Relaxed crystal structures

OsBr2F2 (Cmmm), relaxed in r2SCAN+rVV10:
{"group": "Cmmm", "cell": {"a": 7.464, "b": 7.078, "c": 3.713}, "sites": [["Os", "2a", 0, 0, 0], ["Br", "4j", 0, 0.2361, 0.5], ["F", "4g", 0.2537, 0, 0]]}

K2PdF5 (P4/mmm), relaxed in r2SCAN+rVV10:
{"group": "P4/mmm", "cell": {"a": 5.733, "c": 4.158}, "sites": [["K", "2e", 0, 0.5, 0.5], ["Pd", "1a", 0, 0, 0], ["F", "1b", 0, 0, 0.5], ["F", "4j", 0.2411, 0.2411, 0]]}

CaIrF6 (R-3), relaxed in r2SCAN+rVV10:
{"group": "R-3", "cell": {"a": 5.125, "c": 14.856}, "sites": [["Ca", "3a", 0, 0, 0], ["Ir", "3b", 0, 0, 0.5], ["F", "18f", 0.0339, 0.3571, 0.2442]]}

SrPaCl6 (R-3), relaxed in r2SCAN+rVV10:
{"group": "R-3", "cell": {"a": 6.671, "c": 19.072}, "sites": [["Sr", "3a", 0, 0, 0], ["Pa", "3b", 0, 0, 0.5], ["Cl", "18f", -0.0242, 0.3119, 0.5802]]}

AgGeF6 (P-1), relaxed in r2SCAN+rVV10:
{"group": "P-1", "cell": {"a": 4.883, "b": 5.018, "c": 5.294, "alpha": 65.48, "beta": 89.01, "gamma": 60.19}, "sites": [["Ag", "1a", 0, 0, 0], ["Ge", "1f", 0.5, 0, 0.5], ["F", "2i", 0.1227, 0.1582, 0.2692], ["F", "2i", 0.2664, 0.1713, 0.7279], ["F", "2i", 0.4623, 0.4005, 0.2903]]}
